Relaxed surfaces of Y2NiIr3 (R-3m)

Miller indices refer to the conventional cell with roughly a = 5.4 Å, c = 12.5 Å. A slab's termination, or an adsorbate's site, needn't be the most stable one. Unless it was free, the lattice is the bulk crystal's, which may come from another functional.

A (0001) slab with CO added as an adsorbate (1 C, 12 Ir, 4 Ni, 1 O and 8 Y atoms), relaxed in r2SCAN with the first 15 atoms held:
26
Lattice="5.3621 0 0 0 9.2874 0 0 0 23.5426" pbc="T T F"
Ni 0 9.255 6.591
Y 2.681 1.447 6.955
Y 0 6.245 7.018
Ir 0 1.582 8.426
Ir 1.353 3.879 8.457
Ir 4.009 3.879 8.457
Ir 2.681 6.182 8.498
Ir 1.356 8.492 8.498
Ir 4.006 8.492 8.498
Y 2.681 1.555 10.056
Y 0 6.181 10.073
Ni 0 3.119 10.482
Ni 2.681 7.716 10.561
Y 2.681 4.654 10.97
Y 0 9.28 10.987
Ir 1.368 2.381 12.546
Ir 0.096 4.619 12.537
Ir 2.682 0.008 12.603
Ir 4.051 2.375 12.555
Ir 4.025 7.045 12.611
Ir 1.43 6.997 12.819
C 5.302 6.113 13.902
Y 0.022 0.176 14.115
Y 3.077 4.746 14.236
Ni 2.707 1.64 14.465
O 4.906 5.839 15.124

A (0001) slab with CO added as an adsorbate (1 C, 12 Ir, 4 Ni, 1 O and 8 Y atoms), relaxed in r2SCAN with the first 15 atoms held:
26
Lattice="5.3621 0 0 0 9.2874 0 0 0 23.5426" pbc="T T F"
Ni 0 9.255 6.591
Y 2.681 1.447 6.955
Y 0 6.245 7.018
Ir 0 1.582 8.426
Ir 1.353 3.879 8.457
Ir 4.009 3.879 8.457
Ir 2.681 6.182 8.498
Ir 1.356 8.492 8.498
Ir 4.006 8.492 8.498
Y 2.681 1.555 10.056
Y 0 6.181 10.073
Ni 0 3.119 10.482
Ni 2.681 7.716 10.561
Y 2.681 4.654 10.97
Y 0 9.28 10.987
Ir 1.324 2.343 12.507
Ir 4.038 2.342 12.507
Ir 0 4.641 12.562
Ir 1.309 6.982 12.574
Ir 4.053 6.982 12.574
Ir 2.681 9.204 12.726
Y 0 0.199 14.144
Y 2.682 4.61 14.085
Ni 2.681 1.589 14.511
C 2.683 2.636 15.831
O 2.684 3.714 16.372

A (0001) slab (12 Ir, 4 Ni and 8 Y atoms), relaxed in r2SCAN with the first 15 atoms held:
24
Lattice="5.3621 0 0 0 9.2874 0 0 0 23.5426" pbc="T T F"
Ni 0 9.255 6.591
Y 2.681 1.447 6.955
Y 0 6.245 7.018
Ir 0 1.582 8.426
Ir 1.353 3.879 8.457
Ir 4.009 3.879 8.457
Ir 2.681 6.182 8.498
Ir 1.356 8.492 8.498
Ir 4.006 8.492 8.498
Y 2.681 1.555 10.056
Y 0 6.181 10.073
Ni 0 3.119 10.482
Ni 2.681 7.716 10.561
Y 2.681 4.654 10.97
Y 0 9.28 10.987
Ir 4.04 2.339 12.545
Ir 0.003 4.657 12.539
Ir 1.324 2.349 12.556
Ir 1.328 6.953 12.58
Ir 4.031 6.963 12.593
Ir 2.68 9.258 12.606
Y 2.706 4.601 14.024
Y 5.36 0.087 14.085
Ni 2.681 1.587 14.452

A (0001) slab (12 Ir, 4 Ni and 8 Y atoms), relaxed in HSE06+D4 with the first 15 atoms held:
24
Lattice="5.3621 0 0 0 9.2874 0 0 0 23.5426" pbc="T T F"
Ni 0 9.255 6.591
Y 2.681 1.447 6.955
Y 0 6.245 7.018
Ir 0 1.582 8.426
Ir 1.353 3.879 8.457
Ir 4.009 3.879 8.457
Ir 2.681 6.182 8.498
Ir 1.356 8.492 8.498
Ir 4.006 8.492 8.498
Y 2.681 1.555 10.056
Y 0 6.181 10.073
Ni 0 3.119 10.482
Ni 2.681 7.716 10.561
Y 2.681 4.654 10.97
Y 0 9.28 10.987
Ir 1.342 2.34 12.477
Ir 4.02 2.34 12.477
Ir 1.309 6.964 12.521
Ir 4.053 6.964 12.521
Ir 0 4.631 12.56
Ir 2.681 9.234 12.621
Y 0 0.171 14.026
Y 2.681 4.651 13.954
Ni 2.681 1.538 14.43

A (0001) slab with CO added as an adsorbate (1 C, 12 Ir, 4 Ni, 1 O and 8 Y atoms), relaxed in HSE06+D4 with the first 15 atoms held:
26
Lattice="5.3621 0 0 0 9.2874 0 0 0 23.5426" pbc="T T F"
Ni 0 9.255 6.591
Y 2.681 1.447 6.955
Y 0 6.245 7.018
Ir 0 1.582 8.426
Ir 1.353 3.879 8.457
Ir 4.009 3.879 8.457
Ir 2.681 6.182 8.498
Ir 1.356 8.492 8.498
Ir 4.006 8.492 8.498
Y 2.681 1.555 10.056
Y 0 6.181 10.073
Ni 0 3.119 10.482
Ni 2.681 7.716 10.561
Y 2.681 4.654 10.97
Y 0 9.28 10.987
Ir 1.38 2.395 12.502
Ir 4.029 2.382 12.506
Ir 0.116 4.616 12.511
Ir 2.669 0.016 12.554
Ir 4.029 7.041 12.571
Ir 1.431 6.998 12.767
C 5.319 6.118 13.835
Y 0.01 0.188 14.026
Y 3.101 4.779 14.175
Ni 2.698 1.652 14.45
O 4.906 5.867 15.052

A (0001) slab (12 Ir, 4 Ni and 8 Y atoms), relaxed in RPBE:
24
Lattice="5.416 0 0 0 9.3808 0 0 0 23.6891" pbc="T T F"
Ni 0 9.349 7.818
Y 2.708 1.468 8.237
Y 0 6.308 8.298
Ir 0 1.595 9.714
Ir 1.367 3.919 9.747
Ir 4.049 3.919 9.747
Ir 2.708 6.242 9.787
Ir 1.369 8.579 9.779
Ir 4.047 8.579 9.779
Y 2.708 1.571 11.377
Y 0 6.244 11.39
Ni 0 3.144 11.81
Ni 2.708 7.8 11.88
Y 2.708 4.7 12.299
Y 0 9.373 12.312
Ir 1.339 2.365 13.911
Ir 4.077 2.365 13.911
Ir 0 4.702 13.902
Ir 1.341 7.025 13.942
Ir 4.075 7.025 13.942
Ir 2.708 9.35 13.975
Y 2.708 4.636 15.391
Y 0 0.096 15.452
Ni 2.708 1.595 15.872

A (0001) slab with O added as an adsorbate (12 Ir, 4 Ni, 1 O and 8 Y atoms), relaxed in RPBE with the first 15 atoms held:
25
Lattice="5.416 0 0 0 9.3808 0 0 0 23.6891" pbc="T T F"
Ni 0 9.349 6.568
Y 2.708 1.468 6.987
Y 0 6.308 7.048
Ir 0 1.595 8.464
Ir 1.367 3.919 8.497
Ir 4.049 3.919 8.497
Ir 2.708 6.242 8.537
Ir 1.369 8.579 8.529
Ir 4.047 8.579 8.529
Y 2.708 1.571 10.127
Y 0 6.244 10.14
Ni 0 3.144 10.56
Ni 2.708 7.8 10.63
Y 2.708 4.7 11.049
Y 0 9.373 11.062
Ir 1.33 2.354 12.606
Ir 4.085 2.355 12.606
Ir 0.001 4.724 12.621
Ir 1.326 7.084 12.683
Ir 4.091 7.084 12.683
Ir 2.709 9.348 12.815
Y 0.001 0.179 14.216
Y 2.708 4.591 14.344
Ni 2.708 1.753 14.633
O 2.709 3.136 15.792

A (0001) slab with O added as an adsorbate (12 Ir, 4 Ni, 1 O and 8 Y atoms), relaxed in RPBE with the first 15 atoms held:
25
Lattice="5.416 0 0 0 9.3808 0 0 0 23.6891" pbc="T T F"
Ni 0 9.349 6.568
Y 2.708 1.468 6.987
Y 0 6.308 7.048
Ir 0 1.595 8.464
Ir 1.367 3.919 8.497
Ir 4.049 3.919 8.497
Ir 2.708 6.242 8.537
Ir 1.369 8.579 8.529
Ir 4.047 8.579 8.529
Y 2.708 1.571 10.127
Y 0 6.244 10.14
Ni 0 3.144 10.56
Ni 2.708 7.8 10.63
Y 2.708 4.7 11.049
Y 0 9.373 11.062
Ir 1.404 2.313 12.466
Ir 5.346 4.695 12.647
Ir 4.118 7.019 12.592
Ir 4.095 2.393 12.656
Ir 1.341 7.063 12.679
Ir 2.729 9.296 12.761
Y 1.971 4.181 14.477
Y 0.121 0.839 14.563
Ni 2.746 1.578 14.604
O 1.321 2.392 15.624

A (0001) slab with CO added as an adsorbate (1 C, 12 Ir, 4 Ni, 1 O and 8 Y atoms), relaxed in RPBE with the first 15 atoms held:
26
Lattice="5.416 0 0 0 9.3808 0 0 0 23.6891" pbc="T T F"
Ni 0 9.349 6.568
Y 2.708 1.468 6.987
Y 0 6.308 7.048
Ir 0 1.595 8.464
Ir 1.367 3.919 8.497
Ir 4.049 3.919 8.497
Ir 2.708 6.242 8.537
Ir 1.369 8.579 8.529
Ir 4.047 8.579 8.529
Y 2.708 1.571 10.127
Y 0 6.244 10.14
Ni 0 3.144 10.56
Ni 2.708 7.8 10.63
Y 2.708 4.7 11.049
Y 0 9.373 11.062
Ir 5.315 4.666 12.647
Ir 2.701 0.009 12.713
Ir 1.324 2.396 12.665
Ir 4.03 2.402 12.653
Ir 1.355 7.109 12.716
Ir 3.984 7.069 12.926
C 0.067 6.175 14.026
Y 5.391 0.178 14.23
Y 2.294 4.787 14.339
Ni 2.679 1.657 14.632
O 0.448 5.903 15.266

A (0001) slab with CO added as an adsorbate (1 C, 12 Ir, 4 Ni, 1 O and 8 Y atoms), relaxed in RPBE with the first 15 atoms held:
26
Lattice="5.416 0 0 0 9.3808 0 0 0 23.6891" pbc="T T F"
Ni 0 9.349 6.568
Y 2.708 1.468 6.987
Y 0 6.308 7.048
Ir 0 1.595 8.464
Ir 1.367 3.919 8.497
Ir 4.049 3.919 8.497
Ir 2.708 6.242 8.537
Ir 1.369 8.579 8.529
Ir 4.047 8.579 8.529
Y 2.708 1.571 10.127
Y 0 6.244 10.14
Ni 0 3.144 10.56
Ni 2.708 7.8 10.63
Y 2.708 4.7 11.049
Y 0 9.373 11.062
Ir 1.333 2.35 12.629
Ir 4.083 2.35 12.629
Ir 0 4.69 12.671
Ir 1.332 7.034 12.684
Ir 4.084 7.034 12.684
Ir 2.708 9.318 12.795
Y 0 0.163 14.248
Y 2.708 4.517 14.169
Ni 2.708 1.604 14.691
C 2.708 1.978 16.382
O 2.708 2.21 17.539

A (0001) slab (18 Ir, 6 Ni and 12 Y atoms), relaxed in r2SCAN:
36
Lattice="5.3621 0 0 0 9.2874 0 0 0 27.6639" pbc="T T F"
Ni 0 9.253 7.828
Y 2.681 1.434 8.176
Y 0 6.241 8.269
Ir 0 1.58 9.666
Ir 1.357 3.878 9.712
Ir 4.005 3.878 9.712
Ir 1.354 8.492 9.735
Ir 4.008 8.492 9.735
Ir 2.681 6.177 9.753
Y 2.681 1.561 11.268
Y 0 6.182 11.325
Ni 0 3.108 11.728
Ni 2.681 7.731 11.784
Y 0 0.009 12.259
Y 2.681 4.64 12.276
Ir 2.681 0 13.832
Ir 1.34 2.321 13.805
Ir 4.022 2.321 13.805
Ir 0 4.644 13.832
Ir 1.34 6.966 13.859
Ir 4.022 6.966 13.859
Y 2.681 4.648 15.388
Y 0 9.278 15.405
Ni 2.681 1.557 15.88
Ni 0 6.179 15.936
Y 0 3.105 16.339
Y 2.681 7.727 16.396
Ir 1.354 0.795 17.929
Ir 4.008 0.795 17.929
Ir 2.681 3.11 17.911
Ir 1.357 5.41 17.952
Ir 4.005 5.41 17.952
Ir 0 7.707 17.998
Y 0 3.046 19.395
Y 2.681 7.854 19.488
Ni 0 0.034 19.836

A (0001) slab with CO added as an adsorbate (1 C, 36 Ir, 12 Ni, 1 O and 24 Y atoms), relaxed in r2SCAN with the first 42 atoms held:
74
Lattice="5.3621 9.2874 0 -5.3621 9.2874 0 0 0 27.6639" pbc="T T F"
Ni 0 9.253 6.578
Ni 0 18.541 6.578
Y -2.681 10.721 6.926
Y 2.681 10.721 6.926
Y 0 6.241 7.019
Y 0 15.528 7.019
Ir 0 1.58 8.416
Ir 0 10.867 8.416
Ir -1.357 3.878 8.462
Ir 1.357 3.878 8.462
Ir -2.681 6.177 8.503
Ir 2.681 6.177 8.503
Ir -4.008 8.492 8.485
Ir -1.354 8.492 8.485
Ir 1.354 8.492 8.485
Ir 4.008 8.492 8.485
Ir -1.357 13.165 8.462
Ir 1.357 13.165 8.462
Y -2.681 10.848 10.018
Y 2.681 10.848 10.018
Y 0 6.182 10.075
Y 0 15.47 10.075
Ni 0 3.108 10.478
Ni -2.681 7.731 10.534
Ni 2.681 7.731 10.534
Ni 0 12.396 10.478
Y 0 0.009 11.009
Y 0 9.297 11.009
Y -2.681 13.927 11.026
Y 2.681 13.927 11.026
Ir -1.34 2.321 12.555
Ir 1.34 2.321 12.555
Ir 0 4.644 12.582
Ir -4.022 6.966 12.609
Ir -1.34 6.966 12.609
Ir 1.34 6.966 12.609
Ir 4.022 6.966 12.609
Ir -2.681 9.287 12.582
Ir 2.681 9.287 12.582
Ir -1.34 11.609 12.555
Ir 1.34 11.609 12.555
Ir 0 13.931 12.582
Y 0.019 9.304 14.141
Y 5.343 9.304 14.141
Y 2.681 13.928 14.13
Y 2.681 4.673 14.173
Ni -2.681 10.733 14.563
Ni 2.681 10.858 14.647
Ni -0.04 6.211 14.676
Ni 0.04 15.498 14.676
Y -2.681 7.718 15.133
Y -0.039 3.138 15.172
Y 2.681 7.753 15.173
Y 0.039 12.425 15.172
Ir -2.681 12.35 16.508
Ir -4.012 10.086 16.648
Ir -1.35 10.086 16.648
Ir -1.35 5.431 16.72
Ir 0.045 7.758 16.732
Ir 1.349 10.147 16.728
Ir 4.013 10.147 16.728
Ir 2.681 12.452 16.654
Ir 1.35 14.719 16.72
Ir -0.045 17.046 16.732
Ir 1.268 5.468 16.851
Ir -1.268 14.755 16.851
C -2.681 13.823 17.944
Y -2.681 7.85 18.21
Y 2.681 7.972 18.291
Y 0.512 3.065 18.369
Y -0.512 12.352 18.369
Ni 0.03 0.091 18.599
Ni -0.03 9.378 18.599
O -2.681 13.263 19.18

A (0001) slab with CO added as an adsorbate (1 C, 36 Ir, 12 Ni, 1 O and 24 Y atoms), relaxed in r2SCAN with the first 42 atoms held:
74
Lattice="5.3621 9.2874 0 -5.3621 9.2874 0 0 0 27.6639" pbc="T T F"
Ni 0 9.253 6.578
Ni 0 18.541 6.578
Y -2.681 10.721 6.926
Y 2.681 10.721 6.926
Y 0 6.241 7.019
Y 0 15.528 7.019
Ir 0 1.58 8.416
Ir 0 10.867 8.416
Ir -1.357 3.878 8.462
Ir 1.357 3.878 8.462
Ir -2.681 6.177 8.503
Ir 2.681 6.177 8.503
Ir -4.008 8.492 8.485
Ir -1.354 8.492 8.485
Ir 1.354 8.492 8.485
Ir 4.008 8.492 8.485
Ir -1.357 13.165 8.462
Ir 1.357 13.165 8.462
Y -2.681 10.848 10.018
Y 2.681 10.848 10.018
Y 0 6.182 10.075
Y 0 15.47 10.075
Ni 0 3.108 10.478
Ni -2.681 7.731 10.534
Ni 2.681 7.731 10.534
Ni 0 12.396 10.478
Y 0 0.009 11.009
Y 0 9.297 11.009
Y -2.681 13.927 11.026
Y 2.681 13.927 11.026
Ir -1.34 2.321 12.555
Ir 1.34 2.321 12.555
Ir 0 4.644 12.582
Ir -4.022 6.966 12.609
Ir -1.34 6.966 12.609
Ir 1.34 6.966 12.609
Ir 4.022 6.966 12.609
Ir -2.681 9.287 12.582
Ir 2.681 9.287 12.582
Ir -1.34 11.609 12.555
Ir 1.34 11.609 12.555
Ir 0 13.931 12.582
Y 0.016 9.279 14.142
Y 5.346 9.279 14.143
Y 2.681 13.913 14.127
Y -2.681 13.92 14.202
Ni -0.066 6.22 14.64
Ni -2.681 10.801 14.644
Ni 2.681 10.83 14.648
Ni 0.065 15.507 14.64
Y 0.008 3.069 15.115
Y -2.681 7.728 15.134
Y -0.007 12.356 15.116
Y 2.682 7.713 15.189
Ir -1.358 5.373 16.669
Ir 1.254 5.376 16.688
Ir 0.008 7.697 16.731
Ir 1.365 10.027 16.697
Ir 3.999 10.028 16.698
Ir -4.021 10.068 16.699
Ir -1.339 10.071 16.699
Ir 2.681 12.371 16.702
Ir -1.252 14.661 16.689
Ir 1.359 14.661 16.669
Ir -0.009 16.984 16.733
Ir -2.683 12.305 16.91
C 2.681 4.751 17.991
Y -0.064 2.949 18.211
Y -2.681 7.829 18.215
Y 0.068 12.234 18.211
Y 2.682 7.374 18.398
Ni 0.034 9.258 18.599
Ni 5.329 9.259 18.6
O 2.676 5.203 19.229

A (0001) slab with CO added as an adsorbate (1 C, 36 Ir, 12 Ni, 1 O and 24 Y atoms), relaxed in r2SCAN with the first 42 atoms held:
74
Lattice="5.3621 9.2874 0 -5.3621 9.2874 0 0 0 27.6639" pbc="T T F"
Ni 0 9.253 6.578
Ni 0 18.541 6.578
Y -2.681 10.721 6.926
Y 2.681 10.721 6.926
Y 0 6.241 7.019
Y 0 15.528 7.019
Ir 0 1.58 8.416
Ir 0 10.867 8.416
Ir -1.357 3.878 8.462
Ir 1.357 3.878 8.462
Ir -2.681 6.177 8.503
Ir 2.681 6.177 8.503
Ir -4.008 8.492 8.485
Ir -1.354 8.492 8.485
Ir 1.354 8.492 8.485
Ir 4.008 8.492 8.485
Ir -1.357 13.165 8.462
Ir 1.357 13.165 8.462
Y -2.681 10.848 10.018
Y 2.681 10.848 10.018
Y 0 6.182 10.075
Y 0 15.47 10.075
Ni 0 3.108 10.478
Ni -2.681 7.731 10.534
Ni 2.681 7.731 10.534
Ni 0 12.396 10.478
Y 0 0.009 11.009
Y 0 9.297 11.009
Y -2.681 13.927 11.026
Y 2.681 13.927 11.026
Ir -1.34 2.321 12.555
Ir 1.34 2.321 12.555
Ir 0 4.644 12.582
Ir -4.022 6.966 12.609
Ir -1.34 6.966 12.609
Ir 1.34 6.966 12.609
Ir 4.022 6.966 12.609
Ir -2.681 9.287 12.582
Ir 2.681 9.287 12.582
Ir -1.34 11.609 12.555
Ir 1.34 11.609 12.555
Ir 0 13.931 12.582
Y -2.672 4.65 14.134
Y 2.672 4.65 14.134
Y 0 9.264 14.151
Y 0 18.561 14.194
Ni -2.631 10.868 14.619
Ni 2.631 10.867 14.619
Ni 0 6.178 14.685
Ni 0.001 15.416 14.672
Y 0 3.113 15.106
Y 0 12.386 15.088
Y -2.678 7.721 15.161
Y 2.678 7.721 15.161
Ir -1.357 5.405 16.696
Ir 1.357 5.404 16.694
Ir -3.987 10.093 16.653
Ir -1.353 10.067 16.684
Ir 1.354 10.066 16.685
Ir 3.987 10.093 16.651
Ir -2.686 12.393 16.671
Ir 2.686 12.392 16.669
Ir -1.37 14.706 16.698
Ir 1.371 14.706 16.7
Ir 0 7.699 16.761
Ir 0 16.946 16.79
Y -0.001 12.348 18.142
Y 0 2.893 18.195
Y -2.795 7.922 18.278
Y 2.795 7.922 18.278
Ni -0.001 0.048 18.637
Ni 0 9.32 18.589
C -0.007 0.409 20.295
O -0.011 0.675 21.437

A (0001) slab (36 Ir, 12 Ni and 24 Y atoms), relaxed in r2SCAN with the first 42 atoms held:
72
Lattice="5.3621 9.2874 0 -5.3621 9.2874 0 0 0 27.6639" pbc="T T F"
Ni 0 9.253 6.578
Ni 0 18.541 6.578
Y -2.681 10.721 6.926
Y 2.681 10.721 6.926
Y 0 6.241 7.019
Y 0 15.528 7.019
Ir 0 1.58 8.416
Ir 0 10.867 8.416
Ir -1.357 3.878 8.462
Ir 1.357 3.878 8.462
Ir -2.681 6.177 8.503
Ir 2.681 6.177 8.503
Ir -4.008 8.492 8.485
Ir -1.354 8.492 8.485
Ir 1.354 8.492 8.485
Ir 4.008 8.492 8.485
Ir -1.357 13.165 8.462
Ir 1.357 13.165 8.462
Y -2.681 10.848 10.018
Y 2.681 10.848 10.018
Y 0 6.182 10.075
Y 0 15.47 10.075
Ni 0 3.108 10.478
Ni -2.681 7.731 10.534
Ni 2.681 7.731 10.534
Ni 0 12.396 10.478
Y 0 0.009 11.009
Y 0 9.297 11.009
Y -2.681 13.927 11.026
Y 2.681 13.927 11.026
Ir -1.34 2.321 12.555
Ir 1.34 2.321 12.555
Ir 0 4.644 12.582
Ir -4.022 6.966 12.609
Ir -1.34 6.966 12.609
Ir 1.34 6.966 12.609
Ir 4.022 6.966 12.609
Ir -2.681 9.287 12.582
Ir 2.681 9.287 12.582
Ir -1.34 11.609 12.555
Ir 1.34 11.609 12.555
Ir 0 13.931 12.582
Y -2.681 4.647 14.138
Y 2.681 4.648 14.14
Y 0.001 9.277 14.154
Y -0.001 18.565 14.154
Ni -2.681 10.844 14.631
Ni 2.681 10.844 14.63
Ni 0 6.177 14.685
Ni 0 15.465 14.685
Y 0 3.103 15.088
Y -2.681 7.727 15.144
Y 2.681 7.726 15.144
Y 0 12.391 15.088
Ir -1.356 5.407 16.701
Ir 1.358 5.407 16.699
Ir 0 7.707 16.746
Ir -4.009 10.081 16.679
Ir -1.353 10.081 16.679
Ir 1.354 10.081 16.679
Ir 4.009 10.081 16.679
Ir -2.681 12.394 16.668
Ir 2.681 12.397 16.66
Ir -1.358 14.695 16.699
Ir 1.356 14.695 16.701
Ir 0 16.994 16.746
Y 0.003 3.045 18.147
Y -0.003 12.332 18.147
Y -2.681 7.845 18.237
Y 2.681 7.851 18.238
Ni -0.001 0.029 18.588
Ni 0.001 9.316 18.588
